Relaxed structures from a DFT study of EtSH adsorbed on bare Ti(0001)

They can include metastable forms and reference structures, such as a clean host or a free molecule. Learned potentials proposed many of the starting structures, and made any amorphous part.

A slab (C2H6STi64, net moment 2.7 μB), relaxed in r2SCAN+rVV10 with the first 32 atoms held:
73
Lattice="11.7103 0 0 -5.8552 10.1414 0 0 0 28" pbc="T T F"
Ti 0 1.69 5
Ti 2.928 1.69 5
Ti 5.855 1.69 5
Ti 8.783 1.69 5
Ti -1.464 4.226 5
Ti 1.464 4.226 5
Ti 4.391 4.226 5
Ti 7.319 4.226 5
Ti -2.928 6.761 5
Ti 0 6.761 5
Ti 2.928 6.761 5
Ti 5.855 6.761 5
Ti -4.391 9.296 5
Ti -1.464 9.296 5
Ti 1.464 9.296 5
Ti 4.391 9.296 5
Ti 1.464 0.845 7.313
Ti 4.391 0.845 7.313
Ti 7.319 0.845 7.313
Ti 10.246 0.845 7.313
Ti 0 3.381 7.313
Ti 2.928 3.381 7.313
Ti 5.855 3.381 7.313
Ti 8.783 3.381 7.313
Ti -1.464 5.916 7.313
Ti 1.464 5.916 7.313
Ti 4.391 5.916 7.313
Ti 7.319 5.916 7.313
Ti -2.928 8.451 7.313
Ti 0 8.451 7.313
Ti 2.928 8.451 7.313
Ti 5.855 8.451 7.313
Ti 5.882 1.689 9.748
Ti -1.45 9.276 9.747
Ti 0 1.686 9.77
Ti 2.905 1.707 9.769
Ti 8.786 1.678 9.772
Ti -1.453 4.221 9.759
Ti 1.472 4.226 9.774
Ti 4.374 4.2 9.771
Ti 7.322 4.237 9.776
Ti 5.876 6.749 9.773
Ti -2.935 6.755 9.777
Ti 0.012 6.764 9.772
Ti 2.938 6.766 9.765
Ti -4.377 9.323 9.766
Ti 1.461 9.299 9.784
Ti 4.394 9.286 9.766
Ti 4.386 0.85 11.912
Ti 10.252 0.836 11.965
Ti 1.444 0.854 12.037
Ti 7.314 0.853 11.981
Ti 0.007 3.376 11.968
Ti 2.91 3.392 12.049
Ti 5.85 3.377 11.955
Ti 8.793 3.376 11.957
Ti -1.455 5.911 11.959
Ti 1.475 5.916 11.966
Ti 4.397 5.909 11.954
Ti 7.325 5.913 11.995
Ti -2.927 8.461 11.954
Ti -0.01 8.452 11.979
Ti 2.925 8.454 11.974
Ti 5.868 8.451 11.954
S 2.24 2.077 14.002
H 4.252 1.072 14.774
H 1.355 2.545 14.941
C 3.344 1.359 15.317
H -3.4 9.54 15.291
C 2.692 0.187 16.011
H 3.591 2.179 15.995
H 1.766 0.486 16.507
H -2.494 9.913 16.768

A slab (C2H6STi64, net moment 2.7 μB), relaxed in r2SCAN+rVV10 with the first 32 atoms held:
73
Lattice="11.7103 0 0 -5.8552 10.1414 0 0 0 28" pbc="T T F"
Ti 0 1.69 5
Ti 2.928 1.69 5
Ti 5.855 1.69 5
Ti 8.783 1.69 5
Ti -1.464 4.226 5
Ti 1.464 4.226 5
Ti 4.391 4.226 5
Ti 7.319 4.226 5
Ti -2.928 6.761 5
Ti 0 6.761 5
Ti 2.928 6.761 5
Ti 5.855 6.761 5
Ti -4.391 9.296 5
Ti -1.464 9.296 5
Ti 1.464 9.296 5
Ti 4.391 9.296 5
Ti 1.464 0.845 7.313
Ti 4.391 0.845 7.313
Ti 7.319 0.845 7.313
Ti 10.246 0.845 7.313
Ti 0 3.381 7.313
Ti 2.928 3.381 7.313
Ti 5.855 3.381 7.313
Ti 8.783 3.381 7.313
Ti -1.464 5.916 7.313
Ti 1.464 5.916 7.313
Ti 4.391 5.916 7.313
Ti 7.319 5.916 7.313
Ti -2.928 8.451 7.313
Ti 0 8.451 7.313
Ti 2.928 8.451 7.313
Ti 5.855 8.451 7.313
Ti 0.026 1.688 9.763
Ti 2.934 1.664 9.765
Ti 5.834 1.682 9.77
Ti 8.782 1.708 9.775
Ti -1.471 4.221 9.772
Ti 1.464 4.238 9.759
Ti 4.396 4.238 9.757
Ti 7.331 4.223 9.772
Ti -2.924 6.766 9.756
Ti 0.01 6.761 9.775
Ti 2.93 6.758 9.783
Ti 5.848 6.762 9.775
Ti -4.394 9.291 9.764
Ti -1.461 9.296 9.769
Ti 1.475 9.3 9.77
Ti 4.388 9.3 9.769
Ti 2.928 3.357 11.939
Ti 5.859 3.38 11.949
Ti 1.461 0.823 12.022
Ti 4.395 0.82 12.037
Ti 7.316 0.851 11.96
Ti 10.254 0.854 11.955
Ti -0.005 3.381 11.951
Ti 8.782 3.389 11.99
Ti -1.469 5.927 11.959
Ti 1.463 5.908 11.981
Ti 4.393 5.907 11.981
Ti 7.325 5.929 11.96
Ti 2.93 8.448 11.977
Ti -2.93 8.458 11.961
Ti 0.002 8.459 11.967
Ti 5.855 8.46 11.968
S 2.921 1.052 13.97
H 2.889 2.152 14.805
H -2.846 9.056 14.981
H -5.184 9.85 15.405
C -3.038 10.038 15.423
H 3.646 0.158 16.083
C -4.385 10.12 16.1
H 1.275 0.986 16.473
H -4.422 9.434 16.949

A slab (C2H6STi64, net moment 2.7 μB), relaxed in r2SCAN+rVV10 with the first 32 atoms held:
73
Lattice="11.7103 0 0 -5.8552 10.1414 0 0 0 28" pbc="T T F"
Ti 0 1.69 5
Ti 2.928 1.69 5
Ti 5.855 1.69 5
Ti 8.783 1.69 5
Ti -1.464 4.226 5
Ti 1.464 4.226 5
Ti 4.391 4.226 5
Ti 7.319 4.226 5
Ti -2.928 6.761 5
Ti 0 6.761 5
Ti 2.928 6.761 5
Ti 5.855 6.761 5
Ti -4.391 9.296 5
Ti -1.464 9.296 5
Ti 1.464 9.296 5
Ti 4.391 9.296 5
Ti 1.464 0.845 7.313
Ti 4.391 0.845 7.313
Ti 7.319 0.845 7.313
Ti 10.246 0.845 7.313
Ti 0 3.381 7.313
Ti 2.928 3.381 7.313
Ti 5.855 3.381 7.313
Ti 8.783 3.381 7.313
Ti -1.464 5.916 7.313
Ti 1.464 5.916 7.313
Ti 4.391 5.916 7.313
Ti 7.319 5.916 7.313
Ti -2.928 8.451 7.313
Ti 0 8.451 7.313
Ti 2.928 8.451 7.313
Ti 5.855 8.451 7.313
Ti 0.019 1.668 9.764
Ti 2.928 1.696 9.764
Ti 5.856 1.687 9.754
Ti 8.786 1.701 9.773
Ti -1.479 4.217 9.774
Ti 1.461 4.23 9.768
Ti 4.389 4.23 9.775
Ti 7.331 4.219 9.774
Ti 0.006 6.75 9.769
Ti 5.848 6.749 9.755
Ti -2.932 6.788 9.77
Ti 2.932 6.761 9.784
Ti -4.363 9.307 9.767
Ti -1.462 9.291 9.77
Ti 1.468 9.289 9.774
Ti 4.38 9.291 9.757
Ti 5.876 8.462 11.936
Ti 4.389 0.847 11.954
Ti 7.31 0.845 11.96
Ti 10.249 0.848 11.952
Ti 1.486 0.859 12.031
Ti -0.002 3.371 11.953
Ti 2.921 3.378 11.966
Ti 5.85 3.372 11.961
Ti 8.777 3.378 11.992
Ti -1.469 5.918 11.957
Ti 1.469 5.916 11.979
Ti 4.401 5.919 11.98
Ti 7.322 5.918 11.95
Ti -0.006 8.445 11.967
Ti -2.906 8.464 12.044
Ti 2.933 8.457 11.98
S -3.783 9.655 13.99
H 4.011 0.495 14.934
H -4.731 9.151 14.855
C 3.071 0.192 15.403
H 2.192 2.158 15.375
C 2.362 1.341 16.081
H -2.59 9.494 16.074
H 1.394 1.029 16.48
H 2.962 1.721 16.911

A slab (C2H6STi64, net moment 2.7 μB), relaxed in r2SCAN+rVV10 with the first 32 atoms held:
73
Lattice="11.7103 0 0 -5.8552 10.1414 0 0 0 28" pbc="T T F"
Ti 0 1.69 5
Ti 2.928 1.69 5
Ti 5.855 1.69 5
Ti 8.783 1.69 5
Ti -1.464 4.226 5
Ti 1.464 4.226 5
Ti 4.391 4.226 5
Ti 7.319 4.226 5
Ti -2.928 6.761 5
Ti 0 6.761 5
Ti 2.928 6.761 5
Ti 5.855 6.761 5
Ti -4.391 9.296 5
Ti -1.464 9.296 5
Ti 1.464 9.296 5
Ti 4.391 9.296 5
Ti 1.464 0.845 7.313
Ti 4.391 0.845 7.313
Ti 7.319 0.845 7.313
Ti 10.246 0.845 7.313
Ti 0 3.381 7.313
Ti 2.928 3.381 7.313
Ti 5.855 3.381 7.313
Ti 8.783 3.381 7.313
Ti -1.464 5.916 7.313
Ti 1.464 5.916 7.313
Ti 4.391 5.916 7.313
Ti 7.319 5.916 7.313
Ti -2.928 8.451 7.313
Ti 0 8.451 7.313
Ti 2.928 8.451 7.313
Ti 5.855 8.451 7.313
Ti 0.019 1.679 9.773
Ti 2.921 1.683 9.774
Ti 5.863 1.692 9.775
Ti 8.791 1.696 9.768
Ti -1.464 4.216 9.768
Ti 1.477 4.249 9.765
Ti 4.404 4.211 9.756
Ti 7.319 4.226 9.784
Ti -2.926 6.752 9.775
Ti 0 6.753 9.765
Ti 2.906 6.776 9.769
Ti 5.875 6.756 9.756
Ti -4.389 9.306 9.774
Ti -1.458 9.293 9.753
Ti 1.471 9.297 9.77
Ti 4.375 9.274 9.77
Ti 4.375 5.925 11.935
Ti 1.467 0.842 11.992
Ti 4.397 0.836 11.96
Ti 7.327 0.843 11.968
Ti 10.248 0.839 11.956
Ti 0.008 3.384 11.954
Ti 2.924 3.381 11.952
Ti 5.848 3.381 11.98
Ti 8.781 3.383 11.979
Ti -1.457 5.91 11.967
Ti 1.443 5.928 12.034
Ti 7.314 5.921 11.982
Ti 0.001 8.449 11.954
Ti -2.917 8.45 11.959
Ti 2.907 8.464 12.045
Ti 5.853 8.452 11.954
S 2.309 7.112 13.992
H 3.219 6.546 14.859
H 0.49 8.305 14.931
H -0.042 5.898 15.379
C 1.221 7.642 15.403
C 0.58 6.455 16.084
H 1.851 8.232 16.072
H 1.334 5.776 16.486
H -0.05 6.788 16.911

A slab (C2H6STi64, net moment 4.1 μB), relaxed in r2SCAN+rVV10 with the first 32 atoms held:
73
Lattice="11.7103 0 0 -5.8552 10.1414 0 0 0 28" pbc="T T F"
Ti 0 1.69 5
Ti 2.928 1.69 5
Ti 5.855 1.69 5
Ti 8.783 1.69 5
Ti -1.464 4.226 5
Ti 1.464 4.226 5
Ti 4.391 4.226 5
Ti 7.319 4.226 5
Ti -2.928 6.761 5
Ti 0 6.761 5
Ti 2.928 6.761 5
Ti 5.855 6.761 5
Ti -4.391 9.296 5
Ti -1.464 9.296 5
Ti 1.464 9.296 5
Ti 4.391 9.296 5
Ti 1.464 0.845 7.313
Ti 4.391 0.845 7.313
Ti 7.319 0.845 7.313
Ti 10.246 0.845 7.313
Ti 0 3.381 7.313
Ti 2.928 3.381 7.313
Ti 5.855 3.381 7.313
Ti 8.783 3.381 7.313
Ti -1.464 5.916 7.313
Ti 1.464 5.916 7.313
Ti 4.391 5.916 7.313
Ti 7.319 5.916 7.313
Ti -2.928 8.451 7.313
Ti 0 8.451 7.313
Ti 2.928 8.451 7.313
Ti 5.855 8.451 7.313
Ti -0.086 1.704 9.663
Ti 5.95 1.719 9.696
Ti 7.332 4.314 9.744
Ti 2.955 1.633 9.791
Ti 8.787 1.751 9.76
Ti 1.513 4.109 9.839
Ti 4.324 4.154 9.816
Ti -1.464 4.3 9.752
Ti 0.059 6.709 9.766
Ti 5.801 6.709 9.765
Ti 2.925 6.762 9.777
Ti -2.925 6.852 9.83
Ti -4.402 9.264 9.755
Ti -1.44 9.254 9.764
Ti 1.477 9.338 9.783
Ti 4.372 9.328 9.768
Ti 1.232 0.931 11.911
Ti 4.626 0.88 11.895
Ti 5.923 3.413 11.905
Ti 8.764 3.459 11.947
Ti 0.046 8.4 11.94
Ti 5.818 8.421 11.919
Ti 7.389 0.852 11.977
Ti 10.199 0.855 11.98
Ti -0.099 3.354 11.951
Ti 1.491 5.813 11.983
Ti 4.362 5.844 11.984
Ti -1.466 6.005 11.984
Ti 7.33 6.017 11.989
Ti 2.927 8.403 11.979
Ti -2.932 8.687 12.07
Ti 2.954 3.199 12.164
H -0.117 1.715 13.042
S 2.938 0.877 13.552
C 2.906 0.809 15.402
H 0.932 1.662 15.591
H 3.936 0.977 15.717
H 2.24 2.846 15.675
H -3.238 9.928 15.65
C 1.944 1.834 15.96
H 1.931 1.777 17.05

A slab (C2H6STi64, net moment 4.1 μB), relaxed in r2SCAN+rVV10 with the first 32 atoms held:
73
Lattice="11.7103 0 0 -5.8552 10.1414 0 0 0 28" pbc="T T F"
Ti 0 1.69 5
Ti 2.928 1.69 5
Ti 5.855 1.69 5
Ti 8.783 1.69 5
Ti -1.464 4.226 5
Ti 1.464 4.226 5
Ti 4.391 4.226 5
Ti 7.319 4.226 5
Ti -2.928 6.761 5
Ti 0 6.761 5
Ti 2.928 6.761 5
Ti 5.855 6.761 5
Ti -4.391 9.296 5
Ti -1.464 9.296 5
Ti 1.464 9.296 5
Ti 4.391 9.296 5
Ti 1.464 0.845 7.313
Ti 4.391 0.845 7.313
Ti 7.319 0.845 7.313
Ti 10.246 0.845 7.313
Ti 0 3.381 7.313
Ti 2.928 3.381 7.313
Ti 5.855 3.381 7.313
Ti 8.783 3.381 7.313
Ti -1.464 5.916 7.313
Ti 1.464 5.916 7.313
Ti 4.391 5.916 7.313
Ti 7.319 5.916 7.313
Ti -2.928 8.451 7.313
Ti 0 8.451 7.313
Ti 2.928 8.451 7.313
Ti 5.855 8.451 7.313
Ti -0.087 1.712 9.703
Ti 5.948 1.726 9.684
Ti 7.327 4.298 9.742
Ti 2.917 1.631 9.793
Ti 8.793 1.741 9.761
Ti 1.525 4.143 9.815
Ti 4.327 4.131 9.827
Ti -1.472 4.318 9.752
Ti 0.054 6.718 9.779
Ti 5.793 6.702 9.754
Ti -2.93 6.848 9.821
Ti 2.934 6.762 9.771
Ti -4.392 9.249 9.761
Ti -1.438 9.249 9.761
Ti 1.457 9.321 9.773
Ti 4.379 9.341 9.783
Ti 1.231 0.871 11.903
Ti 4.616 0.898 11.874
Ti -0.077 3.411 11.91
Ti 5.926 3.402 11.916
Ti 8.782 3.449 11.946
Ti 5.823 8.402 11.92
Ti 7.375 0.844 11.955
Ti 10.181 0.853 11.99
Ti 1.492 5.832 11.974
Ti 4.358 5.833 11.981
Ti -1.489 6.039 12.018
Ti 7.32 6.003 11.968
Ti 0.016 8.404 11.977
Ti 2.916 8.406 11.967
Ti -2.897 8.651 12.091
Ti 2.915 3.193 12.162
H -1.459 7.705 13.085
S 2.937 0.89 13.546
C 2.971 0.862 15.398
H 3.991 2.757 15.592
H 2.225 2.877 15.632
H 3.827 0.241 15.665
H 2.051 0.362 15.7
C 3.079 2.27 15.943
H 3.101 2.248 17.035

A slab (C2H6STi64, net moment 11.2 μB), relaxed in rev-vdW-DF2 with the first 32 atoms held:
73
Lattice="11.6682 0 0 -5.8341 10.1049 0 0 0 27.8992" pbc="T T F"
Ti 0 1.684 4.982
Ti 2.917 1.684 4.982
Ti 5.834 1.684 4.982
Ti 8.751 1.684 4.982
Ti -1.459 4.211 4.982
Ti 1.459 4.211 4.982
Ti 4.375 4.211 4.982
Ti 7.293 4.211 4.982
Ti -2.917 6.737 4.982
Ti 0 6.737 4.982
Ti 2.917 6.737 4.982
Ti 5.834 6.737 4.982
Ti -4.375 9.262 4.982
Ti -1.459 9.262 4.982
Ti 1.459 9.262 4.982
Ti 4.375 9.262 4.982
Ti 1.459 0.842 7.287
Ti 4.375 0.842 7.287
Ti 7.293 0.842 7.287
Ti 10.209 0.842 7.287
Ti 0 3.369 7.287
Ti 2.918 3.369 7.287
Ti 5.834 3.369 7.287
Ti 8.751 3.369 7.287
Ti -1.459 5.895 7.287
Ti 1.459 5.895 7.287
Ti 4.375 5.895 7.287
Ti 7.293 5.895 7.287
Ti -2.917 8.421 7.287
Ti 0 8.421 7.287
Ti 2.918 8.421 7.287
Ti 5.834 8.421 7.287
Ti -1.481 4.227 9.643
Ti -0.027 1.674 9.678
Ti 2.861 1.718 9.717
Ti 5.865 1.717 9.654
Ti 8.75 1.667 9.696
Ti 1.46 4.231 9.684
Ti 4.37 4.185 9.665
Ti 7.27 4.227 9.67
Ti -2.939 6.74 9.669
Ti 0.009 6.741 9.697
Ti 2.913 6.737 9.675
Ti 5.834 6.737 9.694
Ti -1.474 9.222 9.654
Ti -4.359 9.272 9.659
Ti 1.422 9.283 9.68
Ti 4.377 9.266 9.677
Ti 4.396 0.832 11.764
Ti -0.01 3.372 11.786
Ti 5.84 3.371 11.841
Ti 8.761 3.378 11.821
Ti -1.464 5.88 11.829
Ti 4.37 5.875 11.832
Ti -2.92 8.41 11.835
Ti 2.908 8.426 11.811
Ti 5.85 8.434 11.837
Ti 1.419 0.799 11.909
Ti 7.277 0.838 11.861
Ti 10.209 0.815 11.869
Ti 2.937 3.418 11.928
Ti 1.483 5.905 11.865
Ti 7.312 5.884 11.856
Ti -0.006 8.435 11.858
S 2.226 2.067 13.861
H 4.214 1.024 14.663
H 1.317 2.558 14.782
C 3.313 1.358 15.206
H -3.468 9.516 15.25
C 2.626 0.227 15.943
H 3.586 2.203 15.856
H 1.702 0.57 16.434
H -2.543 9.926 16.72

A slab (C2H6STi64, net moment 3.8 μB), relaxed in vdW-DF2 with the first 32 atoms held:
73
Lattice="11.8977 0 0 -5.9488 10.3037 0 0 0 28.448" pbc="T T F"
Ti 0 1.717 5.08
Ti 2.975 1.717 5.08
Ti 5.949 1.717 5.08
Ti 8.924 1.717 5.08
Ti -1.487 4.294 5.08
Ti 1.487 4.294 5.08
Ti 4.461 4.294 5.08
Ti 7.436 4.294 5.08
Ti -2.975 6.869 5.08
Ti 0 6.869 5.08
Ti 2.975 6.869 5.08
Ti 5.949 6.869 5.08
Ti -4.461 9.445 5.08
Ti -1.487 9.445 5.08
Ti 1.487 9.445 5.08
Ti 4.461 9.445 5.08
Ti 1.487 0.859 7.43
Ti 4.461 0.859 7.43
Ti 7.436 0.859 7.43
Ti 10.41 0.859 7.43
Ti 0 3.435 7.43
Ti 2.975 3.435 7.43
Ti 5.949 3.435 7.43
Ti 8.924 3.435 7.43
Ti -1.487 6.011 7.43
Ti 1.487 6.011 7.43
Ti 4.461 6.011 7.43
Ti 7.436 6.011 7.43
Ti -2.975 8.586 7.43
Ti 0 8.586 7.43
Ti 2.975 8.586 7.43
Ti 5.949 8.586 7.43
Ti 5.989 1.746 9.833
Ti -1.523 4.316 9.824
Ti -1.494 9.398 9.834
Ti -0.007 1.689 9.869
Ti 8.935 1.718 9.886
Ti 2.916 1.753 9.933
Ti 1.514 4.309 9.873
Ti 4.441 4.256 9.862
Ti 7.412 4.313 9.858
Ti -3.001 6.878 9.857
Ti 0.004 6.856 9.887
Ti 2.966 6.888 9.858
Ti 5.955 6.866 9.885
Ti 4.445 9.444 9.859
Ti -4.44 9.477 9.857
Ti 1.463 9.459 9.871
Ti 4.51 0.832 11.984
Ti -0.026 3.449 11.984
Ti 10.418 0.83 12.091
Ti 7.429 0.855 12.083
Ti 5.949 3.432 12.06
Ti 8.926 3.457 12.062
Ti -1.506 5.998 12.066
Ti 1.52 6.016 12.09
Ti 4.442 5.987 12.055
Ti 7.456 6.001 12.091
Ti -2.975 8.586 12.058
Ti -0.001 8.594 12.081
Ti 2.969 8.59 12.059
Ti 5.961 8.614 12.057
Ti 1.445 0.819 12.193
Ti 2.99 3.487 12.209
S 2.243 2.125 14.23
H 4.236 1.098 15.123
H 1.323 2.631 15.115
C 3.331 1.426 15.639
H -3.54 9.764 15.714
H 3.571 2.277 16.278
C 2.637 0.29 16.388
H 1.706 0.628 16.849
H -2.66 10.22 17.181

A slab (C2H6STi64, net moment 10.2 μB), relaxed in rev-vdW-DF2 with the first 32 atoms held:
73
Lattice="11.6682 0 0 -5.8341 10.1049 0 0 0 27.8992" pbc="T T F"
Ti 0 1.684 4.982
Ti 2.917 1.684 4.982
Ti 5.834 1.684 4.982
Ti 8.751 1.684 4.982
Ti -1.459 4.211 4.982
Ti 1.459 4.211 4.982
Ti 4.375 4.211 4.982
Ti 7.293 4.211 4.982
Ti -2.917 6.737 4.982
Ti 0 6.737 4.982
Ti 2.917 6.737 4.982
Ti 5.834 6.737 4.982
Ti -4.375 9.262 4.982
Ti -1.459 9.262 4.982
Ti 1.459 9.262 4.982
Ti 4.375 9.262 4.982
Ti 1.459 0.842 7.287
Ti 4.375 0.842 7.287
Ti 7.293 0.842 7.287
Ti 10.209 0.842 7.287
Ti 0 3.369 7.287
Ti 2.918 3.369 7.287
Ti 5.834 3.369 7.287
Ti 8.751 3.369 7.287
Ti -1.459 5.895 7.287
Ti 1.459 5.895 7.287
Ti 4.375 5.895 7.287
Ti 7.293 5.895 7.287
Ti -2.917 8.421 7.287
Ti 0 8.421 7.287
Ti 2.918 8.421 7.287
Ti 5.834 8.421 7.287
Ti -0.122 1.74 9.576
Ti 5.989 1.759 9.588
Ti -1.462 4.308 9.647
Ti 7.257 4.335 9.639
Ti 2.941 1.654 9.703
Ti 8.744 1.673 9.652
Ti 4.319 4.114 9.719
Ti 0.053 6.678 9.681
Ti 2.886 6.723 9.669
Ti 5.767 6.723 9.662
Ti -2.931 6.823 9.725
Ti -4.398 9.211 9.694
Ti -1.483 9.187 9.671
Ti 1.42 9.348 9.709
Ti 4.394 9.294 9.684
Ti 1.519 4.089 9.762
Ti 4.663 0.847 11.706
Ti 8.711 3.425 11.737
Ti 1.215 0.943 11.786
Ti -0.11 3.351 11.84
Ti 5.917 3.375 11.825
Ti 4.346 5.82 11.824
Ti 0.034 8.367 11.824
Ti 2.91 8.384 11.8
Ti 5.801 8.373 11.846
Ti 7.365 0.868 11.939
Ti 10.164 0.856 11.864
Ti 1.497 5.801 11.86
Ti -1.482 5.986 11.852
Ti 7.295 5.995 11.854
Ti 2.98 3.178 12.039
Ti -2.927 8.614 11.961
H -0.119 1.72 12.941
S 2.974 0.847 13.372
C 2.998 0.804 15.234
H 4.049 0.964 15.509
H 1.03 1.689 15.475
H 2.368 2.865 15.509
H -3.13 9.884 15.503
C 2.065 1.851 15.811
H 2.085 1.803 16.91

A slab (C2H6STi64, net moment 3.4 μB), relaxed in vdW-DF2 with the first 32 atoms held:
73
Lattice="11.8977 0 0 -5.9488 10.3037 0 0 0 28.448" pbc="T T F"
Ti 0 1.717 5.08
Ti 2.975 1.717 5.08
Ti 5.949 1.717 5.08
Ti 8.924 1.717 5.08
Ti -1.487 4.294 5.08
Ti 1.487 4.294 5.08
Ti 4.461 4.294 5.08
Ti 7.436 4.294 5.08
Ti -2.975 6.869 5.08
Ti 0 6.869 5.08
Ti 2.975 6.869 5.08
Ti 5.949 6.869 5.08
Ti -4.461 9.445 5.08
Ti -1.487 9.445 5.08
Ti 1.487 9.445 5.08
Ti 4.461 9.445 5.08
Ti 1.487 0.859 7.43
Ti 4.461 0.859 7.43
Ti 7.436 0.859 7.43
Ti 10.41 0.859 7.43
Ti 0 3.435 7.43
Ti 2.975 3.435 7.43
Ti 5.949 3.435 7.43
Ti 8.924 3.435 7.43
Ti -1.487 6.011 7.43
Ti 1.487 6.011 7.43
Ti 4.461 6.011 7.43
Ti 7.436 6.011 7.43
Ti -2.975 8.586 7.43
Ti 0 8.586 7.43
Ti 2.975 8.586 7.43
Ti 5.949 8.586 7.43
Ti -0.099 1.753 9.771
Ti 6.073 1.772 9.781
Ti -1.494 4.375 9.834
Ti 7.409 4.393 9.825
Ti 3.002 1.68 9.918
Ti 8.922 1.727 9.855
Ti 1.538 4.181 9.94
Ti 4.41 4.217 9.893
Ti 0.046 6.809 9.873
Ti 5.888 6.846 9.852
Ti -2.988 6.943 9.896
Ti 2.948 6.861 9.861
Ti -4.475 9.406 9.89
Ti -1.507 9.377 9.878
Ti 1.462 9.511 9.89
Ti 4.459 9.473 9.87
Ti 4.749 0.854 11.992
Ti 6.022 3.438 12.041
Ti 8.885 3.513 11.995
Ti 2.969 8.546 12.047
Ti 1.241 0.949 12.061
Ti 7.502 0.879 12.134
Ti 10.377 0.866 12.101
Ti -0.115 3.414 12.066
Ti 1.528 5.916 12.089
Ti 4.426 5.938 12.063
Ti -1.514 6.09 12.08
Ti 7.442 6.098 12.078
Ti 0.05 8.53 12.059
Ti 5.905 8.543 12.059
Ti 3.042 3.285 12.243
Ti -2.986 8.714 12.174
H -0.133 1.77 13.181
S 3.025 0.85 13.705
C 3.047 0.818 15.607
H 4.083 1.015 15.88
H 1.052 1.647 15.867
H 2.344 2.857 15.896
H -3.161 10.097 15.876
C 2.075 1.841 16.194
H 2.104 1.788 17.286
